Relaxed surfaces of Mo3N12Si6Na (P-62m)

Miller indices refer to the conventional cell with roughly a = 5.0 Å, c = 11.5 Å. A slab's termination, or an adsorbate's site, needn't be the most stable one. Unless it was free, the lattice is the bulk crystal's, which may come from another functional.

A (0001) slab (6 Mo, 24 N, 2 Na and 12 Si atoms), relaxed in r2SCAN+rVV10:
44
Lattice="5.0264 0 0 0 8.7059 0 0 0 25.9483" pbc="T T F"
Na 0.015 0 7.152
N 3.36 0 9.493
N 0.83 1.439 9.48
N 3.352 2.898 9.502
N 0.837 4.353 9.493
N 3.352 5.808 9.502
N 0.83 7.267 9.48
Si 1.68 0 10.03
Si 4.185 1.459 10.036
Si 1.675 2.904 10.002
Si 4.19 4.353 10.006
Si 1.675 5.802 10.002
Si 4.185 7.247 10.036
N 1.675 0 11.742
N 4.191 1.446 11.747
N 1.671 2.894 11.726
N 4.19 4.353 11.73
N 1.671 5.812 11.726
N 4.191 7.26 11.747
Mo 5.026 0 12.988
Mo 2.512 1.451 12.977
Mo 5.025 2.902 12.972
Mo 2.512 4.353 12.96
Mo 5.025 5.804 12.972
Mo 2.512 7.255 12.977
N 1.676 0 14.218
N 4.184 1.459 14.222
N 1.677 2.907 14.201
N 4.188 4.353 14.206
N 1.677 5.799 14.201
N 4.184 7.247 14.222
Si 1.676 0 15.942
Si 4.188 1.449 15.947
Si 1.671 2.894 15.912
Si 4.193 4.353 15.919
Si 1.671 5.812 15.912
Si 4.188 7.257 15.947
N 0.839 1.455 16.446
N 0.839 7.251 16.446
N 3.351 0 16.455
N 3.344 2.914 16.468
N 0.846 4.353 16.456
N 3.344 5.792 16.468
Na 2.528 4.353 18.797

A (0001) slab (3 Mo, 12 N, 1 Na and 6 Si atoms), relaxed in r2SCAN+rVV10 with the first 9 atoms held:
22
Lattice="5.0264 0 0 -2.5132 4.353 0 0 0 23.895" pbc="T T F"
Mo 0 0 10.921
Mo 2.513 1.451 10.921
Mo 0 2.902 10.921
N 1.679 0 12.158
N -0.84 1.454 12.158
N 1.674 2.899 12.158
Si 1.688 0 13.861
Si -0.844 1.461 13.861
Si 1.669 2.892 13.861
N 3.351 0 7.458
N 0.838 1.451 7.458
N -1.675 2.902 7.458
Si 1.675 0 7.949
Si -0.838 1.451 7.949
Si 1.675 2.902 7.949
N 1.676 0 9.685
N -0.838 1.451 9.685
N 1.675 2.902 9.685
N 3.361 0 14.402
N 0.833 1.442 14.402
N -1.68 2.911 14.402
Na 0 0 16.94
